Relaxed structures from a DFT study of Sc substituting for Al at the asymmetric 35.4° grain boundary (1 -4 1)/(-11 -4 5) (Σ27) in L12 Al3Sc

They can include metastable forms and reference structures, such as a clean host or a free molecule. Learned potentials proposed many of the starting structures, and made any amorphous part.

A form of the boundary (Al283Sc105), relaxed in r2SCAN:
388
Lattice="13.5538 0 -0.0012 -6.1608 15.6828 0.006 1.2267 -4.5942 32.2771" pbc="T T T"
Sc 6.777 0 0
Al -3.08 7.841 0
Sc -1.839 10.46 0.029
Al -0.607 13.076 0.037
Al -0.624 1.882 0.447
Al 0.604 4.499 0.435
Al 1.848 7.103 0.474
Al 3.096 9.725 0.51
Al 4.329 12.338 0.527
Al 5.548 14.946 0.503
Al 4.305 1.172 0.901
Sc 5.548 3.78 0.888
Al 6.781 6.394 0.911
Sc 8.026 9.001 0.981
Al -4.307 11.621 0.992
Sc -3.07 14.241 0.985
Al 10.457 3.037 1.408
Al -1.848 5.661 1.421
Al 9.224 0.436 1.464
Al -0.617 8.27 1.484
Al 0.622 10.895 1.512
Al 1.856 13.518 1.498
Sc 1.817 2.318 1.889
Al 3.067 4.941 1.89
Sc 4.314 7.552 1.921
Al -5.563 15.39 1.943
Al 5.56 10.154 1.964
Sc 6.772 12.778 2.002
Al 6.779 1.621 2.407
Al 8.007 4.203 2.383
Al 9.272 6.817 2.387
Al -3.036 9.446 2.436
Al -0.607 14.713 2.434
Al -1.831 12.049 2.466
Al -0.658 3.481 2.838
Sc 11.661 0.847 2.871
Sc 0.582 6.109 2.866
Al 1.867 8.696 2.918
Sc 3.104 11.33 2.936
Al 4.296 13.935 2.979
Al 4.325 2.73 3.234
Al 3.052 0.178 3.339
Al 5.602 5.394 3.263
Al 6.804 7.969 3.362
Al 8.037 10.604 3.41
Al -4.308 13.226 3.4
Sc 10.474 4.636 3.786
Sc 7.981 -0.554 3.91
Al 9.215 2.026 3.879
Sc -0.567 9.816 3.939
Al 0.643 12.521 3.933
Al -1.796 7.236 4.016
Al 1.707 3.984 4.197
Al 0.474 1.287 4.328
Al 3.029 6.587 4.363
Al 4.347 9.097 4.364
Al 5.511 11.749 4.439
Al 6.727 14.395 4.433
Sc 9.304 8.402 4.738
Sc 6.767 3.3 4.848
Al 8.108 5.814 4.831
Sc -1.84 13.764 4.793
Al -2.99 11.061 4.938
Al 5.536 0.714 4.961
Al 11.678 2.471 5.24
Al 1.932 10.317 5.223
Al 4.216 4.407 5.291
Al 10.481 -0.145 5.395
Al -0.666 5.095 5.399
Sc 2.844 1.945 5.525
Al 0.681 7.56 5.527
Al 3.009 12.99 5.466
Sc 5.613 6.838 5.742
Al 1.792 -0.808 5.756
Al 6.802 9.46 5.802
Sc 7.98 12.23 5.775
Al 9.245 3.629 6.226
Al -0.517 11.609 6.192
Al 8.003 1.034 6.283
Al 10.504 6.149 6.334
Sc 2.05 5.101 6.8
Al 5.482 13.277 6.832
Al 0.119 3.045 6.905
Al 3.24 7.835 6.915
Sc 4.266 10.552 6.857
Al 4.029 -0.009 6.992
Sc 12.994 0.235 7.047
Sc -1.634 8.727 6.99
Al 9.29 10.103 7.046
Al 8.292 7.47 7.178
Sc 0.235 14.329 7.438
Al 10.524 1.727 7.542
Al 7.143 5.034 7.514
Sc -2.914 12.769 7.513
Sc 4.912 3.088 7.586
Al 1.227 9.651 7.559
Al 2.147 12.24 7.953
Sc 9.499 -0.868 8.066
Al 6.9 10.793 8.096
Al 2.251 2.212 8.204
Sc -1.137 5.556 8.457
Al 1.156 7.136 8.482
Al 9.988 4.086 8.75
Sc 5.892 7.814 8.718
Sc 7.642 2.389 8.756
Al -0.351 11.724 8.787
Al 7.584 13.407 8.882
Sc 2.354 -0.469 9.242
Al 3.715 5.84 9.18
Al -2.598 10.348 9.152
Al 5.033 0.852 9.275
Al 8.592 8.971 9.345
Al -1.174 2.763 9.491
Al 1.248 4.431 9.518
Sc 4.9 12.24 9.573
Al 2.619 10.456 9.784
Al 7.371 -0.221 10.023
Al 9.923 1.35 9.998
Al -2.482 7.732 9.956
Sc -0.027 9.164 10.026
Al 6.106 4.693 10.062
Sc 8.585 6.221 10.093
Al -1.292 13.941 10.099
Al -3.699 12.513 10.351
Sc 3.651 3.145 10.525
Al 1.176 1.672 10.648
Sc 12.351 0.036 10.655
Al 7.412 11.071 10.658
Al 2.525 7.96 10.767
Al 4.934 9.566 10.778
Al 9.869 -1.344 11.016
Al -0.028 6.529 10.999
Sc 1.261 12.799 11.02
Al 11.09 5.053 11.067
Al 8.628 3.538 11.226
Al 6.198 2.043 11.412
Al -1.239 11.353 11.416
Al 3.693 0.483 11.636
Al 7.338 8.366 11.637
Sc 4.936 6.835 11.749
Sc -3.707 9.876 11.682
Al 1.221 -0.999 11.792
Al 2.462 5.37 11.913
Al 6.139 13.199 11.983
Sc -0.005 3.881 12.07
Al 3.69 11.694 12.141
Al 11.118 2.349 12.2
Al 1.245 10.193 12.331
Al 6.158 -0.675 12.538
Sc 8.604 0.867 12.451
Al -1.25 8.668 12.497
Al 9.835 7.18 12.589
Al 7.379 5.687 12.697
Sc -2.463 13.533 12.792
Al 4.923 4.199 12.869
Al -4.926 12.062 12.986
Al 2.448 2.695 13.062
Al -0.032 1.187 13.186
Sc 6.162 10.559 13.168
Al 3.697 9.027 13.253
Al 11.089 -0.306 13.353
Sc 1.229 7.528 13.415
Al 8.609 -1.823 13.538
Al -1.239 6.028 13.568
Sc 9.852 4.528 13.673
Al 0.022 12.387 13.73
Al 7.392 3.041 13.858
Sc 4.933 1.536 14.013
Al -2.453 10.89 13.97
Al 8.606 9.37 14.119
Al 2.455 0.04 14.191
Al 6.15 7.865 14.207
Sc 13.546 -1.469 14.359
Al 3.694 6.376 14.361
Al 1.233 4.878 14.525
Al 4.913 12.724 14.534
Al -1.232 3.387 14.66
Sc 2.466 11.205 14.721
Al 9.857 1.875 14.812
Al 0.005 9.712 14.89
Al 7.385 0.363 14.986
Sc -2.474 8.212 15.044
Al 4.933 -1.129 15.166
Al 8.615 6.697 15.167
Sc 6.154 5.208 15.312
Al -3.694 13.057 15.362
Al 3.691 3.72 15.481
Al 7.385 11.556 15.542
Sc 1.229 2.223 15.631
Al 4.915 10.038 15.686
Al 12.315 0.714 15.769
Al 2.465 8.54 15.842
Sc 9.844 -0.792 15.941
Al -0.005 7.043 16.001
Al 7.389 -2.292 16.139
Al -2.468 5.55 16.139
Al 8.622 4.057 16.278
Sc -1.227 11.892 16.338
Al 6.151 2.559 16.437
Al -3.698 10.386 16.51
Al 3.702 1.062 16.593
Sc 7.388 8.877 16.647
Al 1.232 -0.457 16.737
Al 4.926 7.38 16.798
Al 12.311 -1.957 16.917
Sc 2.463 5.892 16.967
Al 0.001 4.403 17.111
Al 3.684 12.229 17.113
Sc 11.091 2.888 17.234
Al 1.232 10.737 17.293
Al 8.612 1.388 17.389
Al -1.24 9.225 17.467
Sc 6.151 -0.105 17.558
Al 9.849 7.713 17.619
Al 3.704 -1.624 17.745
Al 7.384 6.222 17.754
Al 4.923 4.724 17.917
Sc -4.929 12.568 17.92
Al 2.467 3.235 18.072
Al 6.162 11.06 18.088
Al 0.011 1.73 18.16
Al 11.07 0.21 18.309
Sc 3.684 9.563 18.266
Al 1.225 8.059 18.421
Al 8.595 -1.287 18.549
Sc -1.235 6.572 18.606
Al 9.856 5.071 18.711
Al 0.008 12.922 18.74
Sc 7.388 3.571 18.864
Al -2.472 11.406 18.926
Al 4.92 2.073 19.026
Sc 2.455 0.541 19.11
Al 8.649 9.913 19.093
Al 6.169 8.404 19.217
Al 13.543 -0.962 19.293
Al 3.694 6.901 19.41
Sc 11.08 -2.433 19.487
Al 1.237 5.413 19.582
Al -1.218 3.92 19.69
Al 2.459 11.775 19.741
Al 9.867 2.431 19.782
Sc 0.013 10.233 19.828
Al 7.372 0.906 19.947
Al 4.927 -0.594 20.138
Al -2.501 8.75 20.079
Sc 8.622 7.218 20.208
Al 2.478 -2.099 20.296
Al 6.155 5.73 20.366
Sc 3.681 4.265 20.53
Al 7.395 12.099 20.487
Sc 12.323 1.223 20.597
Al 1.279 2.734 20.642
Al 4.924 10.617 20.643
Al 9.856 -0.253 20.863
Al 2.419 9.057 20.867
Al -0.011 7.561 21.053
Al -2.473 6.046 21.212
Sc 7.356 -1.7 21.258
Al 8.645 4.571 21.279
Al -1.252 12.444 21.263
Al 3.683 1.534 21.501
Al 6.092 3.14 21.512
Al 1.205 0.028 21.621
Al 7.441 9.428 21.631
Sc -3.734 11.064 21.624
Sc 4.966 7.955 21.754
Al 12.315 -1.414 21.928
Al 9.908 -2.842 22.18
Sc 0.032 4.879 22.186
Al 2.511 6.406 22.217
Sc 8.644 1.936 22.252
Al 11.099 3.368 22.323
Al -1.306 9.75 22.281
Al 1.246 11.32 22.256
Al 5.998 0.644 22.494
Sc 3.717 -1.14 22.706
Al 7.369 6.669 22.761
Al 9.791 8.337 22.788
Al 0.025 2.129 22.934
Al 3.583 10.247 23.004
Sc 6.263 11.569 23.037
Al 11.215 0.752 23.127
Al 4.902 5.259 23.099
Al 1.033 -2.307 23.397
Al 8.968 -0.624 23.492
Al -1.371 7.013 23.529
Sc 0.975 8.711 23.523
Sc 2.724 3.285 23.56
Al 7.46 3.964 23.797
Sc 9.754 5.544 23.822
Al 6.366 8.888 24.075
Al 1.717 0.307 24.183
Sc -0.882 11.968 24.213
Al 6.47 -1.141 24.326
Al 7.39 1.449 24.719
Sc 3.705 8.012 24.693
Al -1.907 9.373 24.737
Sc 8.382 -3.229 24.841
Sc 11.531 -1.669 24.766
Al 1.474 6.066 24.765
Al 0.325 3.63 25.1
Al -0.673 0.997 25.233
Sc -4.377 10.865 25.231
Sc 10.251 2.373 25.289
Al 4.588 11.108 25.287
Al 3.135 -2.177 25.446
Sc 4.351 0.548 25.422
Al 5.377 3.264 25.363
Al 8.498 8.055 25.374
Sc 6.567 5.999 25.479
Al -1.887 4.951 25.945
Al 0.614 10.066 25.996
Al 9.134 -0.509 26.087
Al -0.628 7.471 26.053
Al 12.986 -3.775 26.517
Sc 0.637 -1.13 26.504
Al 1.815 1.64 26.477
Sc 3.004 4.262 26.536
Al 5.608 -1.89 26.813
Al 7.936 3.54 26.751
Sc 5.773 9.155 26.753
Al 9.283 6.004 26.879
Al -1.864 11.245 26.884
Al 4.401 6.693 26.988
Al -3.061 8.629 27.039
Al 6.685 0.783 27.056
Al 11.606 0.038 27.341
Al 3.08 10.386 27.318
Al 0.508 5.286 27.448
Sc 1.85 7.8 27.431
Sc 10.457 -2.664 27.486
Sc -0.687 2.698 27.541
Al 1.89 -3.295 27.846
Al 3.105 -0.649 27.84
Al 4.269 2.003 27.914
Al 5.588 4.513 27.916
Al 8.143 9.813 27.951
Al 6.91 7.116 28.082
Al 7.974 -1.421 28.346
Sc 9.184 1.283 28.34
Al 10.413 3.863 28.263
Sc 6.796 -4.029 28.362
Al -0.598 9.073 28.399
Sc -1.857 6.464 28.493
Al 12.925 -2.127 28.879
Al 0.579 0.496 28.869
Al 1.813 3.13 28.917
Al 5.565 10.922 28.94
Al 3.015 5.706 29.016
Al 4.292 8.369 29.045
Al 4.32 -2.835 29.3
Sc 5.513 -0.23 29.342
Al 6.75 2.404 29.361
Sc 8.035 4.991 29.412
Al 9.275 7.619 29.44
Sc -3.044 10.252 29.408
Al 9.224 -3.613 29.845
Al 10.447 -0.95 29.813
Al 11.652 1.654 29.843
Al -0.655 4.283 29.891
Al 0.61 6.897 29.896
Al 1.838 9.479 29.871
Al 14.18 -4.29 30.336
Sc 1.845 -1.678 30.277
Al 3.057 0.946 30.314
Sc 4.303 3.548 30.357
Al 5.55 6.159 30.389
Sc 6.8 8.782 30.39
Al 6.761 -2.419 30.781
Al 7.994 0.205 30.766
Al 9.234 2.83 30.795
Al -0.607 10.664 30.814
Al 10.465 5.438 30.858
Al -1.84 8.063 30.871
Sc 11.687 -3.141 31.293
Al 12.924 -0.521 31.286
Sc 0.591 2.099 31.298
Al 1.836 4.706 31.368
Sc 3.069 7.32 31.39
Al 4.312 9.928 31.378
Al 3.069 -3.846 31.776
Al 4.288 -1.238 31.751
Al 5.521 1.375 31.768
Al 6.768 3.997 31.805
Al 8.013 6.601 31.843
Al 9.241 9.218 31.831
Al 9.224 -1.977 32.242
Sc 10.455 0.64 32.25

A form of the boundary (Al283Sc105), relaxed in r2SCAN:
388
Lattice="13.5538 0 0.0024 -6.1608 15.6828 -0.0037 1.2185 -4.5762 32.2796" pbc="T T T"
Sc 6.777 0 0
Al -3.08 7.841 0
Sc -1.839 10.46 0.029
Al -0.607 13.076 0.037
Al -0.624 1.881 0.447
Al 0.604 4.499 0.435
Al 1.848 7.102 0.474
Al 3.096 9.725 0.51
Al 4.329 12.338 0.527
Al 5.548 14.946 0.503
Al 4.305 1.172 0.901
Sc 5.548 3.78 0.889
Al 6.781 6.394 0.911
Sc 8.026 9.001 0.981
Al -4.307 11.621 0.992
Sc -3.07 14.241 0.986
Al 10.457 3.037 1.408
Al -1.848 5.661 1.421
Al 9.224 0.436 1.465
Al -0.617 8.27 1.484
Al 0.622 10.895 1.512
Al 1.856 13.518 1.498
Sc 1.817 2.318 1.889
Al 3.067 4.941 1.89
Sc 4.314 7.552 1.921
Al -5.563 15.39 1.943
Al 5.56 10.154 1.965
Sc 6.772 12.778 2.002
Al 6.779 1.621 2.407
Al 8.007 4.203 2.383
Al 9.272 6.817 2.387
Al -3.035 9.446 2.436
Al -0.607 14.713 2.434
Al -1.83 12.049 2.466
Al -0.658 3.481 2.838
Sc 11.661 0.848 2.872
Sc 0.582 6.109 2.866
Al 1.867 8.695 2.918
Sc 3.104 11.33 2.936
Al 4.296 13.935 2.979
Al 4.325 2.73 3.234
Al 3.052 0.177 3.339
Al 5.602 5.394 3.263
Al 6.804 7.97 3.362
Al 8.038 10.604 3.41
Al -4.308 13.226 3.4
Sc 10.474 4.635 3.786
Sc 7.981 -0.554 3.92
Al 9.215 2.026 3.88
Sc -0.567 9.816 3.939
Al 0.643 12.52 3.933
Al -1.796 7.236 4.016
Al 1.707 3.983 4.197
Al 0.474 1.287 4.328
Al 3.029 6.587 4.363
Al 4.348 9.096 4.365
Al 5.512 11.749 4.439
Al 6.727 14.395 4.433
Sc 9.304 8.402 4.738
Sc 6.767 3.3 4.847
Al 8.109 5.814 4.831
Sc -1.84 13.764 4.793
Al -2.99 11.061 4.938
Al 5.537 0.715 4.961
Al 11.678 2.471 5.24
Al 1.932 10.317 5.223
Al 4.216 4.406 5.291
Al 10.48 -0.145 5.395
Al -0.666 5.095 5.399
Sc 2.844 1.944 5.525
Al 0.681 7.56 5.527
Al 3.009 12.99 5.466
Sc 5.613 6.838 5.743
Al 1.792 -0.808 5.757
Al 6.803 9.46 5.802
Sc 7.98 12.23 5.775
Al 9.245 3.63 6.226
Al -0.517 11.609 6.192
Al 8.002 1.035 6.283
Al 10.505 6.149 6.333
Sc 2.05 5.1 6.8
Al 5.481 13.277 6.832
Al 0.119 3.044 6.905
Al 3.24 7.835 6.916
Sc 4.266 10.551 6.857
Al 4.029 -0.009 6.992
Sc 12.993 0.235 7.047
Sc -1.634 8.726 6.99
Al 9.29 10.103 7.046
Al 8.293 7.47 7.179
Sc 0.235 14.329 7.438
Al 10.523 1.728 7.542
Al 7.143 5.036 7.515
Sc -2.913 12.769 7.513
Sc 4.913 3.086 7.585
Al 1.228 9.651 7.559
Al 2.147 12.24 7.953
Sc 9.498 -0.867 8.066
Al 6.9 10.793 8.096
Al 2.252 2.213 8.204
Sc -1.137 5.556 8.456
Al 1.156 7.136 8.482
Sc 5.894 7.813 8.719
Sc 7.642 2.39 8.757
Al 9.988 4.086 8.751
Al -0.351 11.724 8.787
Al 7.584 13.407 8.882
Sc 2.353 -0.468 9.241
Al 3.715 5.841 9.18
Al -2.598 10.348 9.152
Al 5.034 0.853 9.276
Al 8.592 8.971 9.345
Al -1.174 2.763 9.491
Al 1.248 4.431 9.518
Sc 4.9 12.24 9.572
Al 2.619 10.456 9.785
Al 7.372 -0.221 10.023
Al 9.923 1.35 9.998
Al -2.482 7.732 9.955
Sc -0.027 9.164 10.026
Al 6.106 4.694 10.061
Sc 8.584 6.221 10.094
Al -1.291 13.942 10.099
Al -3.698 12.514 10.351
Sc 3.652 3.146 10.525
Al 1.176 1.673 10.648
Sc 12.351 0.036 10.655
Al 7.412 11.072 10.658
Al 2.525 7.96 10.767
Al 4.934 9.566 10.777
Al 9.869 -1.343 11.016
Al -0.028 6.529 10.999
Sc 1.261 12.8 11.021
Al 11.09 5.054 11.067
Al 8.628 3.539 11.226
Al 6.198 2.043 11.413
Al -1.239 11.353 11.416
Al 3.693 0.483 11.635
Al 7.338 8.366 11.637
Sc 4.936 6.835 11.749
Sc -3.706 9.877 11.682
Al 1.222 -0.999 11.792
Al 2.462 5.371 11.913
Al 6.14 13.199 11.983
Sc -0.005 3.882 12.07
Al 3.69 11.694 12.141
Al 11.118 2.35 12.2
Al 1.246 10.194 12.331
Al 6.158 -0.675 12.539
Sc 8.604 0.867 12.451
Al -1.25 8.669 12.497
Al 9.835 7.18 12.589
Al 7.38 5.687 12.698
Sc -2.463 13.533 12.792
Al 4.923 4.199 12.869
Al -4.926 12.062 12.986
Al 2.448 2.696 13.062
Al -0.032 1.187 13.186
Sc 6.162 10.559 13.168
Al 3.698 9.027 13.252
Al 11.089 -0.306 13.353
Sc 1.229 7.529 13.415
Al 8.61 -1.822 13.538
Al -1.239 6.029 13.568
Sc 9.852 4.528 13.673
Al 0.022 12.387 13.73
Al 7.392 3.041 13.858
Sc 4.933 1.537 14.013
Al -2.453 10.89 13.97
Al 8.606 9.37 14.119
Al 2.455 0.04 14.191
Al 6.15 7.866 14.207
Sc 13.546 -1.468 14.359
Al 3.694 6.376 14.361
Al 1.233 4.878 14.525
Al 4.913 12.725 14.533
Al -1.232 3.388 14.66
Sc 2.466 11.205 14.721
Al 9.857 1.876 14.812
Al 0.005 9.713 14.89
Al 7.385 0.363 14.986
Sc -2.474 8.213 15.044
Al 4.933 -1.129 15.166
Al 8.616 6.697 15.168
Sc 6.154 5.209 15.312
Al -3.694 13.058 15.362
Al 3.691 3.721 15.481
Al 7.385 11.557 15.542
Sc 1.229 2.223 15.631
Al 4.915 10.038 15.686
Al 12.315 0.715 15.769
Al 2.466 8.541 15.842
Sc 9.844 -0.791 15.941
Al -0.005 7.044 16.001
Al -2.468 5.551 16.139
Al 1.228 13.392 16.136
Al 8.622 4.057 16.278
Sc -1.227 11.892 16.338
Al 6.152 2.56 16.437
Al -3.698 10.386 16.51
Al 3.702 1.063 16.593
Sc 7.388 8.878 16.647
Al 1.232 -0.456 16.737
Al 4.926 7.38 16.798
Al 12.311 -1.957 16.916
Sc 2.464 5.892 16.966
Al 0.002 4.404 17.111
Al 3.684 12.23 17.113
Sc 11.091 2.888 17.235
Al 1.232 10.738 17.292
Al 8.612 1.388 17.389
Al -1.24 9.226 17.467
Sc 6.151 -0.104 17.558
Al 9.849 7.713 17.619
Al 3.704 -1.624 17.745
Al 7.384 6.223 17.754
Al 4.923 4.725 17.917
Sc -4.929 12.569 17.92
Al 2.467 3.236 18.072
Al 6.162 11.061 18.088
Al 0.011 1.731 18.159
Al 11.07 0.211 18.309
Sc 3.684 9.564 18.266
Al 1.225 8.06 18.42
Al 8.595 -1.286 18.549
Sc -1.234 6.573 18.605
Al 9.856 5.072 18.711
Al 0.008 12.923 18.74
Sc 7.388 3.572 18.864
Al -2.472 11.407 18.926
Al 4.92 2.074 19.026
Sc 2.456 0.542 19.11
Al 8.649 9.914 19.093
Al 6.169 8.405 19.217
Al 13.543 -0.961 19.293
Al 3.694 6.902 19.41
Sc 11.08 -2.432 19.487
Al 1.238 5.414 19.581
Al -1.218 3.921 19.689
Al 2.459 11.776 19.74
Al 9.867 2.432 19.782
Sc 0.013 10.234 19.828
Al 7.372 0.907 19.947
Al 4.927 -0.593 20.138
Al -2.501 8.751 20.078
Sc 8.622 7.219 20.208
Al 2.478 -2.098 20.296
Al 6.155 5.73 20.366
Sc 3.681 4.266 20.53
Al 7.396 12.1 20.487
Sc 12.324 1.224 20.596
Al 1.279 2.735 20.641
Al 4.924 10.618 20.643
Al 9.856 -0.252 20.863
Al 2.419 9.058 20.866
Al -0.011 7.562 21.052
Al -2.473 6.047 21.212
Sc 7.356 -1.699 21.258
Al 8.645 4.572 21.279
Al -1.252 12.445 21.263
Al 3.683 1.535 21.501
Al 6.093 3.141 21.512
Al 1.205 0.029 21.62
Al 7.441 9.429 21.631
Sc -3.734 11.065 21.624
Sc 4.966 7.955 21.754
Al 12.315 -1.413 21.928
Al 9.908 -2.841 22.18
Sc 0.033 4.88 22.185
Al 2.511 6.407 22.217
Sc 8.644 1.937 22.252
Al 11.1 3.369 22.323
Al -1.305 9.751 22.281
Al 1.246 11.322 22.255
Al 5.998 0.645 22.494
Sc 3.717 -1.139 22.706
Al 7.369 6.67 22.761
Al 9.791 8.338 22.788
Al 0.025 2.13 22.933
Al 3.583 10.248 23.003
Sc 6.264 11.569 23.038
Al 11.215 0.753 23.127
Al 4.902 5.26 23.098
Al 1.033 -2.306 23.397
Al 8.968 -0.623 23.492
Al -1.37 7.015 23.528
Sc 0.976 8.712 23.522
Sc 2.723 3.289 23.56
Al 7.461 3.965 23.797
Sc 9.755 5.546 23.822
Al 6.365 8.888 24.075
Al 1.717 0.308 24.182
Sc -0.881 11.969 24.213
Al 6.47 -1.139 24.326
Al 7.39 1.451 24.719
Sc 3.704 8.015 24.694
Al -1.906 9.374 24.737
Sc 8.382 -3.228 24.841
Sc 11.53 -1.668 24.766
Al 1.474 6.066 24.763
Al 0.324 3.631 25.1
Al -0.673 0.998 25.232
Sc -4.376 10.866 25.231
Sc 10.251 2.375 25.288
Al 4.588 11.11 25.286
Al 3.136 -2.176 25.446
Sc 4.351 0.55 25.421
Al 5.377 3.267 25.363
Al 8.498 8.057 25.374
Sc 6.567 6.001 25.479
Al -1.887 4.952 25.946
Al 0.615 10.066 25.996
Al 9.134 -0.507 26.087
Al -0.628 7.472 26.053
Sc 0.637 -1.129 26.503
Al 1.814 1.641 26.477
Sc 3.004 4.263 26.536
Al 6.825 11.909 26.522
Al 5.608 -1.889 26.813
Al 7.936 3.541 26.751
Sc 5.773 9.157 26.753
Al 9.283 6.006 26.879
Al -1.863 11.246 26.884
Al 4.401 6.696 26.987
Al -3.061 8.63 27.039
Al 6.685 0.784 27.055
Al 11.607 0.04 27.341
Al 3.081 10.386 27.317
Al 0.509 5.287 27.448
Sc 1.85 7.801 27.431
Sc 10.457 -2.663 27.486
Sc -0.687 2.699 27.541
Al 1.89 -3.293 27.845
Al 3.106 -0.648 27.839
Al 4.27 2.005 27.914
Al 5.588 4.514 27.915
Al 8.143 9.814 27.95
Al 6.91 7.118 28.082
Al 7.974 -1.419 28.346
Sc 9.184 1.285 28.34
Al 10.413 3.865 28.263
Al -0.598 9.075 28.399
Sc 0.636 11.655 28.358
Sc -1.856 6.466 28.493
Al 12.925 -2.125 28.879
Al 0.58 0.497 28.869
Al 1.813 3.131 28.917
Al 5.565 10.924 28.94
Al 3.016 5.707 29.016
Al 4.292 8.371 29.045
Al 4.321 -2.834 29.3
Sc 5.513 -0.229 29.342
Al 6.75 2.406 29.36
Sc 8.035 4.992 29.412
Al 9.275 7.621 29.44
Sc -3.044 10.254 29.407
Al 9.224 -3.612 29.845
Al 10.448 -0.948 29.812
Al 11.653 1.655 29.843
Al -0.655 4.284 29.891
Al 0.61 6.898 29.896
Al 1.838 9.481 29.871
Al 14.181 -4.288 30.336
Sc 1.845 -1.677 30.277
Al 3.057 0.947 30.314
Sc 4.303 3.549 30.357
Al 5.55 6.16 30.388
Sc 6.8 8.783 30.39
Al 6.761 -2.417 30.781
Al 7.995 0.206 30.766
Al 9.234 2.831 30.795
Al -0.607 10.665 30.814
Al 10.466 5.44 30.858
Al -1.84 8.064 30.871
Sc 11.687 -3.14 31.293
Al 12.924 -0.52 31.286
Sc 0.591 2.1 31.298
Al 1.836 4.707 31.368
Sc 3.069 7.321 31.39
Al 4.312 9.929 31.377
Al 3.069 -3.845 31.775
Al 4.289 -1.237 31.751
Al 5.521 1.376 31.768
Al 6.769 3.999 31.805
Al 8.013 6.602 31.843
Al 9.241 9.22 31.831
Al 9.224 -1.975 32.242
Sc 10.456 0.641 32.25
